Relaxed structures from a DFT study of a neutral C atom on As's site in clean GaAs(001)-c(4×4)α

They can include metastable forms and reference structures, such as a clean host or a free molecule. Learned potentials proposed many of the starting structures, and made any amorphous part.

A slab (As58CGa51H12, net moment 1 μB), relaxed in r2SCAN+rVV10 with the first 28 atoms held:
122
Lattice="11.2954 0 0 0 11.2954 0 0 0 32.5" pbc="T T F"
H 3.413 0.589 6
H 9.061 0.589 6
H 5.058 2.235 6
H 10.706 2.235 6
H 0.589 3.413 6
H 6.237 3.413 6
H 3.413 6.237 6
H 9.061 6.237 6
H 5.058 7.882 6
H 10.706 7.882 6
H 0.589 9.061 6
H 6.237 9.061 6
As 4.236 1.412 6.994
As 9.883 1.412 6.994
As 1.412 4.236 6.994
As 7.06 4.236 6.994
As 4.236 7.06 6.994
As 9.883 7.06 6.994
As 1.412 9.883 6.994
As 7.06 9.883 6.994
Ga 0 0 8.406
Ga 5.648 0 8.406
Ga 2.824 2.824 8.406
Ga 8.472 2.824 8.406
Ga 0 5.648 8.406
Ga 5.648 5.648 8.406
Ga 2.824 8.472 8.406
Ga 8.472 8.472 8.406
As 1.423 1.373 9.815
As 7.071 1.373 9.82
As 4.197 4.246 9.82
As 9.845 4.246 9.815
As 1.422 7.021 9.82
As 7.07 7.021 9.814
As 4.197 9.894 9.815
As 9.845 9.895 9.82
Ga 5.61 2.785 11.201
Ga 11.258 2.786 11.194
Ga 5.609 8.432 11.192
Ga 11.258 8.435 11.202
Ga 2.748 5.574 11.268
Ga 8.396 5.573 11.258
Ga 2.75 11.221 11.26
Ga 8.398 11.221 11.268
As 4.19 1.362 12.621
As 9.843 1.371 12.622
As 4.195 7.018 12.62
As 9.832 7.013 12.617
As 1.34 4.168 12.665
As 6.996 4.173 12.664
As 1.349 9.821 12.666
As 6.991 9.81 12.661
Ga 2.776 2.759 14.05
Ga 8.432 2.769 14.054
Ga 5.591 5.608 14.055
Ga 11.221 5.6 14.051
Ga 2.786 8.415 14.054
Ga 8.42 8.404 14.055
Ga 5.583 11.238 14.051
Ga 11.24 11.257 14.057
As 7.012 1.349 15.444
As 1.355 7.005 15.444
As 1.367 1.36 15.478
As 4.179 4.186 15.451
As 9.822 4.191 15.485
As 7.008 7.002 15.485
As 4.185 9.828 15.485
As 9.825 9.832 15.451
Ga 5.595 2.759 16.842
Ga 11.249 2.781 16.89
Ga 2.753 5.589 16.851
Ga 8.406 5.591 16.915
Ga 5.597 8.412 16.907
Ga 11.248 8.424 16.853
Ga 2.775 11.243 16.899
Ga 8.419 11.241 16.862
As 9.834 1.345 18.277
As 4.198 1.379 18.291
As 6.984 4.137 18.29
As 1.377 4.195 18.298
As 4.14 6.987 18.284
As 9.855 7.022 18.29
As 1.342 9.831 18.284
As 7.019 9.852 18.297
Ga 8.412 2.729 19.699
Ga 2.781 2.778 19.72
Ga 5.498 5.501 19.668
Ga 11.268 5.617 19.711
Ga 2.731 8.409 19.699
Ga 8.473 8.47 19.693
Ga 11.243 11.245 19.714
Ga 5.614 11.271 19.711
As 6.971 6.97 20.904
As 1.371 1.37 21.105
As 9.91 4.102 21.051
As 4.101 9.911 21.051
As 7.037 1.339 21.184
As 4.141 4.142 21.238
As 1.34 7.036 21.184
As 9.868 9.868 21.186
Ga 8.382 5.532 22.247
Ga 5.534 8.383 22.245
Ga 2.745 0.02 22.598
Ga 5.539 2.632 22.628
Ga 0.021 2.746 22.597
Ga 2.632 5.538 22.629
Ga 8.585 0.096 22.657
Ga 0.097 8.585 22.656
As 9.565 7.137 23.74
As 7.137 9.564 23.741
As 7.023 4.22 23.929
As 4.221 7.024 23.925
As 4.211 1.247 24.153
As 10.07 1.299 24.198
As 1.247 4.21 24.154
As 1.298 10.069 24.2
C 7.878 7.877 24.38
Ga 6.488 6.488 24.477
Ga 9.21 3.486 24.611
Ga 3.486 9.21 24.611
As 10.672 5.384 25.265
As 5.384 10.672 25.265

A slab (As58CGa51H12, net moment 1 μB), relaxed in r2SCAN+rVV10 with the first 28 atoms held:
122
Lattice="11.2954 0 0 0 11.2954 0 0 0 32.5" pbc="T T F"
H 3.413 0.589 6
H 9.061 0.589 6
H 5.058 2.235 6
H 10.706 2.235 6
H 0.589 3.413 6
H 6.237 3.413 6
H 3.413 6.237 6
H 9.061 6.237 6
H 5.058 7.882 6
H 10.706 7.882 6
H 0.589 9.061 6
H 6.237 9.061 6
As 4.236 1.412 6.994
As 9.883 1.412 6.994
As 1.412 4.236 6.994
As 7.06 4.236 6.994
As 4.236 7.06 6.994
As 9.883 7.06 6.994
As 1.412 9.883 6.994
As 7.06 9.883 6.994
Ga 0 0 8.406
Ga 5.648 0 8.406
Ga 2.824 2.824 8.406
Ga 8.472 2.824 8.406
Ga 0 5.648 8.406
Ga 5.648 5.648 8.406
Ga 2.824 8.472 8.406
Ga 8.472 8.472 8.406
As 1.423 1.373 9.816
As 7.071 1.373 9.818
As 4.197 4.246 9.821
As 9.845 4.247 9.815
As 1.423 7.021 9.819
As 7.071 7.02 9.814
As 4.196 9.895 9.814
As 9.845 9.895 9.821
Ga 5.611 2.784 11.202
Ga 11.257 2.786 11.193
Ga 5.609 8.432 11.191
Ga 11.259 8.434 11.202
Ga 2.748 5.574 11.267
Ga 8.396 5.573 11.259
Ga 2.75 11.221 11.261
Ga 8.397 11.223 11.268
As 4.191 1.36 12.621
As 9.841 1.372 12.621
As 4.194 7.018 12.619
As 9.834 7.011 12.618
As 1.34 4.168 12.664
As 6.997 4.171 12.665
As 1.351 9.82 12.667
As 6.986 9.813 12.66
Ga 2.777 2.759 14.046
Ga 8.42 8.408 14.047
Ga 8.434 2.77 14.058
Ga 5.589 5.606 14.051
Ga 11.224 5.598 14.056
Ga 2.789 8.416 14.057
Ga 5.58 11.237 14.059
Ga 11.238 11.257 14.054
As 7.013 1.349 15.447
As 4.177 4.185 15.449
As 1.359 7.006 15.447
As 9.821 9.833 15.446
As 1.368 1.359 15.471
As 9.826 4.189 15.492
As 7.009 7.005 15.472
As 4.182 9.827 15.497
Ga 5.594 2.761 16.841
Ga 11.243 8.426 16.846
Ga 11.259 2.774 16.893
Ga 2.757 5.589 16.856
Ga 8.405 5.604 16.906
Ga 5.605 8.404 16.908
Ga 2.759 11.243 16.905
Ga 8.42 11.241 16.865
As 9.844 1.336 18.28
As 4.194 1.377 18.285
As 1.376 4.199 18.303
As 6.983 4.156 18.277
As 4.153 6.978 18.289
As 9.855 7.027 18.288
As 1.316 9.832 18.29
As 7.03 9.84 18.3
Ga 2.793 2.787 19.716
Ga 8.433 2.762 19.663
Ga 5.511 5.499 19.693
Ga 11.257 5.618 19.715
Ga 2.729 8.41 19.674
Ga 8.498 8.479 19.71
Ga 5.601 11.249 19.694
Ga 11.215 11.225 19.753
As 7.011 6.967 20.922
As 4.084 9.892 21.036
As 1.359 1.389 21.088
As 7.046 1.364 21.1
As 9.891 4.121 21.068
As 1.349 7.036 21.165
As 4.157 4.125 21.256
As 9.844 9.857 21.271
Ga 5.535 8.359 22.22
Ga 8.385 5.545 22.306
Ga 2.713 0.034 22.582
Ga 5.571 2.576 22.61
Ga 0.019 2.754 22.592
Ga 2.62 5.528 22.613
Ga 8.52 0.172 22.65
Ga 0.154 8.572 22.688
As 6.828 9.858 23.711
As 9.723 7.021 23.764
As 7.034 4.188 23.936
As 4.212 7.017 23.899
As 1.319 4.144 24.148
As 4.408 1.019 24.16
As 10.065 1.293 24.182
As 1.356 10.069 24.223
C 5.144 10.538 24.364
Ga 3.604 9.276 24.459
Ga 9.234 3.479 24.639
Ga 6.399 6.396 24.611
As 8.012 8.126 25.249
As 10.764 5.33 25.298

A slab (As58CGa51H12, net moment 1 μB), relaxed in r2SCAN+rVV10 with the first 28 atoms held:
122
Lattice="11.2954 0 0 0 11.2954 0 0 0 32.5" pbc="T T F"
H 3.413 0.589 6
H 9.061 0.589 6
H 5.058 2.235 6
H 10.706 2.235 6
H 0.589 3.413 6
H 6.237 3.413 6
H 3.413 6.237 6
H 9.061 6.237 6
H 5.058 7.882 6
H 10.706 7.882 6
H 0.589 9.061 6
H 6.237 9.061 6
As 4.236 1.412 6.994
As 9.883 1.412 6.994
As 1.412 4.236 6.994
As 7.06 4.236 6.994
As 4.236 7.06 6.994
As 9.883 7.06 6.994
As 1.412 9.883 6.994
As 7.06 9.883 6.994
Ga 0 0 8.406
Ga 5.648 0 8.406
Ga 2.824 2.824 8.406
Ga 8.472 2.824 8.406
Ga 0 5.648 8.406
Ga 5.648 5.648 8.406
Ga 2.824 8.472 8.406
Ga 8.472 8.472 8.406
As 1.423 1.373 9.816
As 7.071 1.374 9.819
As 4.197 4.247 9.821
As 9.845 4.246 9.815
As 1.423 7.021 9.819
As 7.07 7.02 9.814
As 4.197 9.894 9.815
As 9.845 9.895 9.82
Ga 5.613 2.787 11.203
Ga 11.257 2.785 11.194
Ga 5.609 8.432 11.192
Ga 11.259 8.434 11.202
Ga 2.748 5.574 11.268
Ga 8.395 5.571 11.257
Ga 2.749 11.221 11.26
Ga 8.397 11.222 11.268
As 4.191 1.363 12.618
As 9.841 1.371 12.622
As 4.194 7.017 12.62
As 9.833 7.009 12.614
As 1.339 4.167 12.664
As 6.998 4.174 12.669
As 1.35 9.82 12.668
As 6.989 9.811 12.661
Ga 2.778 2.759 14.047
Ga 8.422 8.402 14.048
Ga 8.436 2.77 14.061
Ga 5.589 5.61 14.058
Ga 11.22 5.597 14.052
Ga 2.788 8.414 14.057
Ga 5.582 11.242 14.051
Ga 11.238 11.257 14.056
As 7.009 1.351 15.446
As 1.355 7.001 15.443
As 9.824 9.827 15.445
As 1.368 1.359 15.473
As 4.179 4.183 15.451
As 9.829 4.188 15.494
As 7.009 7.008 15.482
As 4.185 9.834 15.486
Ga 11.245 8.419 16.849
Ga 5.593 2.76 16.851
Ga 11.269 2.782 16.9
Ga 2.751 5.585 16.851
Ga 8.4 5.591 16.91
Ga 5.609 8.429 16.906
Ga 2.766 11.241 16.899
Ga 8.418 11.237 16.853
As 9.845 1.325 18.261
As 4.187 1.375 18.296
As 6.98 4.144 18.292
As 1.398 4.19 18.321
As 4.149 6.997 18.262
As 9.848 7.02 18.282
As 1.336 9.823 18.283
As 7.023 9.87 18.314
Ga 8.434 2.721 19.666
Ga 5.486 5.521 19.664
Ga 11.256 5.611 19.703
Ga 2.737 8.401 19.683
Ga 8.484 8.478 19.694
Ga 11.233 11.226 19.72
Ga 5.604 11.291 19.73
Ga 2.81 2.772 19.762
As 6.985 6.978 20.894
As 9.902 4.089 21.032
As 1.336 1.375 21.107
As 4.13 9.867 21.061
As 7.021 1.39 21.182
As 1.352 7.023 21.152
As 9.862 9.853 21.215
As 4.177 4.163 21.268
Ga 8.323 5.465 22.222
Ga 5.531 8.313 22.284
Ga 2.71 11.285 22.542
Ga 8.556 0.127 22.627
Ga 11.26 2.724 22.629
Ga 2.591 5.516 22.631
Ga 0.138 8.556 22.64
Ga 5.959 3.091 22.674
C 7.2 4.375 23.591
As 9.75 6.94 23.633
As 7.034 9.642 23.706
As 4.502 1.225 23.785
As 4.258 6.901 23.93
As 9.87 1.396 24.218
As 1.271 4.11 24.156
As 1.346 10.047 24.197
Ga 8.847 3.571 24.357
Ga 6.507 6.033 24.376
Ga 3.52 9.124 24.574
As 10.597 5.228 25.193
As 8.037 7.871 25.164
As 5.357 10.714 25.194

A slab (As58CGa51H12, net moment 1 μB), relaxed in r2SCAN+rVV10 with the first 28 atoms held:
122
Lattice="11.2954 0 0 0 11.2954 0 0 0 32.5" pbc="T T F"
H 3.413 0.589 6
H 9.061 0.589 6
H 5.058 2.235 6
H 10.706 2.235 6
H 0.589 3.413 6
H 6.237 3.413 6
H 3.413 6.237 6
H 9.061 6.237 6
H 5.058 7.882 6
H 10.706 7.882 6
H 0.589 9.061 6
H 6.237 9.061 6
As 4.236 1.412 6.994
As 9.883 1.412 6.994
As 1.412 4.236 6.994
As 7.06 4.236 6.994
As 4.236 7.06 6.994
As 9.883 7.06 6.994
As 1.412 9.883 6.994
As 7.06 9.883 6.994
Ga 0 0 8.406
Ga 5.648 0 8.406
Ga 2.824 2.824 8.406
Ga 8.472 2.824 8.406
Ga 0 5.648 8.406
Ga 5.648 5.648 8.406
Ga 2.824 8.472 8.406
Ga 8.472 8.472 8.406
As 1.423 1.374 9.816
As 7.07 1.374 9.818
As 4.198 4.245 9.82
As 9.846 4.247 9.815
As 1.422 7.022 9.819
As 7.071 7.022 9.815
As 4.197 9.895 9.815
As 9.846 9.893 9.82
Ga 5.611 2.785 11.203
Ga 11.259 2.787 11.195
Ga 5.61 8.434 11.193
Ga 11.257 8.432 11.205
Ga 2.75 5.576 11.266
Ga 8.401 5.577 11.261
Ga 2.751 11.222 11.262
Ga 8.399 11.224 11.267
As 4.191 1.363 12.624
As 9.843 1.373 12.62
As 4.195 7.019 12.618
As 9.836 7.012 12.628
As 1.343 4.17 12.663
As 6.999 4.174 12.66
As 1.349 9.819 12.664
As 6.991 9.815 12.66
Ga 2.776 2.762 14.054
Ga 8.434 2.773 14.055
Ga 5.594 5.609 14.051
Ga 11.23 5.596 14.064
Ga 2.784 8.413 14.055
Ga 8.419 8.412 14.058
Ga 5.584 11.239 14.059
Ga 11.239 11.255 14.055
As 7.017 1.355 15.445
As 4.186 4.19 15.449
As 1.364 1.358 15.472
As 9.825 4.185 15.49
As 1.365 7.003 15.454
As 7.005 7.006 15.478
As 4.179 9.827 15.484
As 9.825 9.839 15.453
Ga 5.6 2.766 16.846
Ga 11.241 2.759 16.9
Ga 2.771 5.588 16.867
Ga 8.414 5.606 16.908
Ga 5.585 8.404 16.908
Ga 11.242 8.421 16.854
Ga 2.769 11.244 16.898
Ga 8.421 11.252 16.873
As 9.83 1.336 18.315
As 4.204 1.375 18.28
As 1.381 4.179 18.281
As 6.993 4.161 18.281
As 4.155 6.985 18.317
As 9.85 7.028 18.293
As 1.33 9.833 18.278
As 7.012 9.847 18.277
Ga 2.785 2.769 19.707
Ga 8.415 2.774 19.709
Ga 5.544 5.511 19.712
Ga 11.279 5.601 19.693
Ga 2.708 8.418 19.704
Ga 8.452 8.483 19.696
Ga 5.616 11.261 19.701
Ga 11.224 11.197 19.756
As 7.029 6.973 20.968
As 4.115 9.885 21.04
As 1.37 1.353 21.082
As 7.029 1.366 21.143
As 9.895 4.16 21.07
As 4.148 4.14 21.212
As 1.317 7.038 21.165
As 9.84 9.81 21.235
Ga 5.558 8.388 22.265
Ga 8.6 5.747 22.398
Ga 8.565 0.135 22.621
Ga 5.524 2.621 22.605
Ga 0.049 2.778 22.552
Ga 2.638 5.55 22.575
Ga 2.701 11.253 22.57
Ga 11.057 8.206 22.731
C 9.687 6.946 23.622
As 7.058 9.712 23.692
As 7.047 4.192 23.864
As 4.237 7.024 23.906
As 4.127 1.262 24.118
As 10.096 1.329 24.143
As 1.236 4.294 24.109
As 1.23 9.868 24.056
Ga 9.256 3.562 24.548
Ga 6.479 6.39 24.553
Ga 3.467 9.206 24.641
As 10.605 5.643 24.943
As 8.411 7.91 24.924
As 5.349 10.724 25.259

A slab (As58CGa51H12, net moment 1 μB), relaxed in r2SCAN+rVV10 with the first 28 atoms held:
122
Lattice="11.2954 0 0 0 11.2954 0 0 0 32.5" pbc="T T F"
H 3.413 0.589 6
H 9.061 0.589 6
H 5.058 2.235 6
H 10.706 2.235 6
H 0.589 3.413 6
H 6.237 3.413 6
H 3.413 6.237 6
H 9.061 6.237 6
H 5.058 7.882 6
H 10.706 7.882 6
H 0.589 9.061 6
H 6.237 9.061 6
As 4.236 1.412 6.994
As 9.883 1.412 6.994
As 1.412 4.236 6.994
As 7.06 4.236 6.994
As 4.236 7.06 6.994
As 9.883 7.06 6.994
As 1.412 9.883 6.994
As 7.06 9.883 6.994
Ga 0 0 8.406
Ga 5.648 0 8.406
Ga 2.824 2.824 8.406
Ga 8.472 2.824 8.406
Ga 0 5.648 8.406
Ga 5.648 5.648 8.406
Ga 2.824 8.472 8.406
Ga 8.472 8.472 8.406
As 1.423 1.373 9.815
As 7.071 1.373 9.819
As 4.197 4.246 9.82
As 9.844 4.247 9.815
As 1.423 7.021 9.819
As 7.07 7.021 9.814
As 4.197 9.895 9.815
As 9.845 9.895 9.821
Ga 5.61 2.785 11.201
Ga 11.256 2.785 11.193
Ga 5.609 8.433 11.192
Ga 11.259 8.433 11.202
Ga 2.748 5.573 11.268
Ga 8.396 5.572 11.259
Ga 2.749 11.221 11.26
Ga 8.398 11.224 11.269
As 4.189 1.362 12.621
As 9.841 1.374 12.624
As 4.194 7.018 12.619
As 9.835 7.01 12.618
As 1.339 4.165 12.663
As 6.996 4.172 12.664
As 1.35 9.82 12.666
As 6.99 9.813 12.66
Ga 2.774 2.757 14.05
Ga 8.424 8.407 14.049
Ga 8.43 2.772 14.06
Ga 5.59 5.607 14.053
Ga 11.223 5.594 14.053
Ga 2.787 8.415 14.056
Ga 5.583 11.241 14.053
Ga 11.24 11.258 14.055
As 7.01 1.35 15.449
As 4.176 4.186 15.448
As 1.358 7 15.443
As 9.825 9.834 15.447
As 1.367 1.357 15.479
As 9.822 4.191 15.493
As 7.01 7.006 15.474
As 4.186 9.829 15.487
Ga 5.59 2.764 16.844
Ga 11.248 8.422 16.844
Ga 11.244 2.768 16.895
Ga 2.757 5.589 16.855
Ga 8.408 5.608 16.912
Ga 5.606 8.413 16.902
Ga 2.772 11.24 16.903
Ga 8.418 11.239 16.863
As 9.83 1.327 18.286
As 4.198 1.376 18.293
As 1.367 4.198 18.292
As 6.979 4.16 18.278
As 4.156 6.989 18.281
As 9.843 7.05 18.295
As 1.346 9.808 18.282
As 7.024 9.846 18.304
Ga 8.402 2.749 19.671
Ga 2.773 2.781 19.706
Ga 5.517 5.526 19.683
Ga 11.256 5.632 19.693
Ga 2.757 8.406 19.704
Ga 8.475 8.491 19.734
Ga 11.231 11.195 19.714
Ga 5.615 11.261 19.713
As 9.882 4.129 21.017
As 6.988 6.988 20.962
As 1.366 1.332 21.055
As 4.121 9.895 21.074
As 7.044 1.356 21.156
As 4.147 4.146 21.208
As 1.364 7.015 21.166
As 9.87 9.862 21.267
Ga 8.375 5.521 22.29
Ga 5.578 8.417 22.311
Ga 11.234 2.638 22.509
Ga 2.742 0.034 22.58
Ga 5.523 2.627 22.589
Ga 2.607 5.476 22.612
Ga 8.7 0.276 22.661
Ga 0.148 8.532 22.67
C 9.728 1.739 23.487
As 7.059 9.811 23.748
As 9.768 6.919 23.762
As 7.007 4.179 23.922
As 4.184 7.037 23.917
As 4.126 1.347 24.134
As 1.301 3.997 24.079
As 1.275 10.093 24.179
Ga 9.218 3.333 24.477
Ga 6.383 6.392 24.633
Ga 3.467 9.248 24.62
As 8.096 8.063 25.244
As 10.753 5.143 25.262
As 5.32 10.784 25.269

A slab (As58CGa51H12, net moment 1 μB), relaxed in r2SCAN+rVV10 with the first 28 atoms held:
122
Lattice="11.2954 0 0 0 11.2954 0 0 0 32.5" pbc="T T F"
H 3.413 0.589 6
H 9.061 0.589 6
H 5.058 2.235 6
H 10.706 2.235 6
H 0.589 3.413 6
H 6.237 3.413 6
H 3.413 6.237 6
H 9.061 6.237 6
H 5.058 7.882 6
H 10.706 7.882 6
H 0.589 9.061 6
H 6.237 9.061 6
As 4.236 1.412 6.994
As 9.883 1.412 6.994
As 1.412 4.236 6.994
As 7.06 4.236 6.994
As 4.236 7.06 6.994
As 9.883 7.06 6.994
As 1.412 9.883 6.994
As 7.06 9.883 6.994
Ga 0 0 8.406
Ga 5.648 0 8.406
Ga 2.824 2.824 8.406
Ga 8.472 2.824 8.406
Ga 0 5.648 8.406
Ga 5.648 5.648 8.406
Ga 2.824 8.472 8.406
Ga 8.472 8.472 8.406
As 1.423 1.373 9.816
As 7.071 1.373 9.819
As 4.197 4.246 9.821
As 9.845 4.247 9.815
As 1.422 7.021 9.819
As 7.07 7.021 9.815
As 4.197 9.895 9.815
As 9.845 9.894 9.82
Ga 5.609 2.783 11.201
Ga 11.257 2.786 11.194
Ga 5.609 8.433 11.192
Ga 11.258 8.434 11.202
Ga 2.748 5.574 11.267
Ga 8.396 5.572 11.259
Ga 2.751 11.222 11.261
Ga 8.398 11.222 11.267
As 4.191 1.36 12.625
As 9.842 1.371 12.621
As 4.193 7.018 12.619
As 9.834 7.011 12.618
As 1.34 4.168 12.665
As 6.995 4.171 12.663
As 1.35 9.821 12.665
As 6.99 9.812 12.661
Ga 2.776 2.76 14.05
Ga 8.431 2.768 14.055
Ga 5.587 5.604 14.051
Ga 11.223 5.598 14.055
Ga 2.787 8.417 14.054
Ga 8.422 8.407 14.05
Ga 5.585 11.237 14.059
Ga 11.241 11.258 14.055
As 1.358 7.007 15.445
As 9.826 9.833 15.448
As 1.365 1.36 15.476
As 7.015 1.35 15.452
As 4.177 4.186 15.453
As 9.821 4.189 15.485
As 7.008 7.001 15.472
As 4.184 9.825 15.49
Ga 5.594 2.761 16.848
Ga 11.247 2.777 16.891
Ga 2.753 5.591 16.855
Ga 8.403 5.598 16.905
Ga 5.6 8.399 16.902
Ga 11.247 8.426 16.852
Ga 2.774 11.247 16.899
Ga 8.426 11.241 16.866
As 9.841 1.338 18.289
As 4.196 1.38 18.292
As 1.361 4.207 18.296
As 6.984 4.154 18.287
As 4.157 6.971 18.294
As 9.848 7.024 18.286
As 1.342 9.828 18.282
As 7.025 9.838 18.286
Ga 2.772 2.796 19.705
Ga 8.419 2.752 19.682
Ga 5.509 5.492 19.707
Ga 11.246 5.62 19.72
Ga 2.744 8.406 19.683
Ga 8.475 8.468 19.697
Ga 11.25 11.232 19.73
Ga 5.62 11.25 19.694
As 6.982 6.981 20.945
As 4.111 9.895 21.043
As 1.381 1.381 21.093
As 7.025 1.362 21.133
As 9.885 4.115 21.075
As 1.352 7.039 21.163
As 9.857 9.857 21.2
As 4.136 4.121 21.259
Ga 8.346 5.52 22.3
Ga 5.543 8.399 22.275
Ga 2.834 0.129 22.598
Ga 8.569 0.149 22.605
Ga 5.406 2.465 22.624
Ga 0.031 2.749 22.588
Ga 2.616 5.536 22.623
Ga 0.146 8.607 22.636
C 4.456 0.932 23.467
As 9.74 6.997 23.721
As 7 9.793 23.695
As 6.949 4.15 23.93
As 4.19 7.063 23.928
As 10.057 1.301 24.166
As 1.319 4.142 24.152
As 1.297 10.164 24.153
Ga 3.46 9.288 24.535
Ga 9.178 3.474 24.599
Ga 6.384 6.387 24.624
As 5.151 11.116 24.875
As 8.062 8.103 25.228
As 10.737 5.309 25.271

A slab (As58CGa51H12), relaxed in r2SCAN+rVV10 with the first 28 atoms held:
122
Lattice="11.2954 0 0 0 11.2954 0 0 0 32.5" pbc="T T F"
H 3.413 0.589 6
H 9.061 0.589 6
H 5.058 2.235 6
H 10.706 2.235 6
H 0.589 3.413 6
H 6.237 3.413 6
H 3.413 6.237 6
H 9.061 6.237 6
H 5.058 7.882 6
H 10.706 7.882 6
H 0.589 9.061 6
H 6.237 9.061 6
As 4.236 1.412 6.994
As 9.883 1.412 6.994
As 1.412 4.236 6.994
As 7.06 4.236 6.994
As 4.236 7.06 6.994
As 9.883 7.06 6.994
As 1.412 9.883 6.994
As 7.06 9.883 6.994
Ga 0 0 8.406
Ga 5.648 0 8.406
Ga 2.824 2.824 8.406
Ga 8.472 2.824 8.406
Ga 0 5.648 8.406
Ga 5.648 5.648 8.406
Ga 2.824 8.472 8.406
Ga 8.472 8.472 8.406
As 1.423 1.374 9.814
As 7.072 1.373 9.818
As 4.197 4.246 9.825
As 9.845 4.246 9.812
As 1.423 7.022 9.818
As 7.07 7.021 9.812
As 4.197 9.895 9.812
As 9.846 9.894 9.821
Ga 5.614 2.782 11.209
Ga 11.259 2.788 11.195
Ga 5.608 8.433 11.192
Ga 11.261 8.434 11.206
Ga 2.747 5.578 11.274
Ga 8.397 5.573 11.257
Ga 2.752 11.224 11.26
Ga 8.399 11.225 11.271
As 4.191 1.357 12.623
As 9.845 1.375 12.621
As 4.193 7.025 12.623
As 9.834 7.008 12.615
As 1.336 4.169 12.666
As 7.004 4.172 12.666
As 1.354 9.823 12.665
As 6.987 9.813 12.658
Ga 8.419 8.402 14.047
Ga 2.783 2.766 14.051
Ga 8.444 2.774 14.07
Ga 5.587 5.604 14.054
Ga 11.213 5.595 14.067
Ga 2.791 8.428 14.07
Ga 5.579 11.23 14.067
Ga 11.245 11.262 14.057
As 7.009 1.354 15.436
As 1.361 7.002 15.436
As 9.824 9.831 15.432
As 1.373 1.366 15.47
As 4.181 4.188 15.451
As 9.824 4.191 15.519
As 7.008 7.001 15.47
As 4.185 9.831 15.519
Ga 11.243 8.419 16.836
Ga 8.414 11.238 16.845
Ga 5.605 2.764 16.858
Ga 11.288 2.784 16.921
Ga 2.758 5.599 16.867
Ga 8.37 5.593 16.941
Ga 5.598 8.375 16.933
Ga 2.779 11.283 16.929
As 9.825 1.344 18.244
As 4.187 1.44 18.325
As 1.437 4.184 18.331
As 6.921 4.179 18.329
As 4.182 6.923 18.324
As 9.848 7.022 18.27
As 1.342 9.822 18.251
As 7.019 9.845 18.277
Ga 8.401 2.744 19.653
Ga 11.282 5.619 19.682
Ga 2.747 8.399 19.654
Ga 8.45 8.447 19.684
Ga 11.235 11.237 19.668
Ga 5.616 11.284 19.682
Ga 2.991 2.989 19.896
Ga 5.301 5.302 19.891
As 6.923 6.922 20.87
As 1.407 1.406 20.959
As 9.889 4.123 21.014
As 4.121 9.89 21.014
As 6.967 1.434 21.124
C 4.151 4.152 21.119
As 1.434 6.966 21.124
As 9.856 9.856 21.163
Ga 8.365 5.552 22.246
Ga 5.553 8.366 22.244
Ga 5.283 2.894 22.281
Ga 2.893 5.282 22.282
Ga 2.692 0.049 22.498
Ga 0.05 2.694 22.496
Ga 8.531 0.167 22.567
Ga 0.168 8.531 22.566
As 9.775 7.002 23.647
As 7.001 9.775 23.648
As 6.975 4.203 23.835
As 4.203 6.976 23.833
As 4.106 1.428 23.937
As 1.428 4.106 23.937
As 10.064 1.29 24.09
As 1.289 10.063 24.092
Ga 9.23 3.501 24.471
Ga 3.501 9.23 24.471
Ga 6.431 6.432 24.554
As 10.871 5.291 25.106
As 5.29 10.871 25.107
As 8.126 8.125 25.171
